Relaxed crystal structures

Zr4TiSiSb2 (I4/mcm), relaxed in r2SCAN+rVV10:
{"group": "I4/mcm", "cell": {"a": 10.943, "c": 5.353}, "sites": [["Zr", "16k", 0.0782, 0.2093, 0], ["Ti", "4b", 0, 0.5, 0.25], ["Si", "4a", 0, 0, 0.25], ["Sb", "8h", 0.1565, 0.6565, 0]]}

Mg4Pt2AlSi (P-6m2), relaxed in r2SCAN+rVV10:
{"group": "P-6m2", "cell": {"a": 4.304, "c": 8.547}, "sites": [["Mg", "2g", 0, 0, 0.3305], ["Mg", "2h", "1/3", "2/3", 0.1642], ["Pt", "1a", 0, 0, 0], ["Pt", "1d", "1/3", "2/3", 0.5], ["Al", "1e", "2/3", "1/3", 0], ["Si", "1f", "2/3", "1/3", 0.5]]}

Mg4Pt2GaSi (P-6m2), relaxed in r2SCAN+rVV10:
{"group": "P-6m2", "cell": {"a": 4.304, "c": 8.545}, "sites": [["Mg", "2g", 0, 0, 0.3311], ["Mg", "2h", "1/3", "2/3", 0.1629], ["Pt", "1a", 0, 0, 0], ["Pt", "1d", "1/3", "2/3", 0.5], ["Ga", "1e", "2/3", "1/3", 0], ["Si", "1f", "2/3", "1/3", 0.5]]}
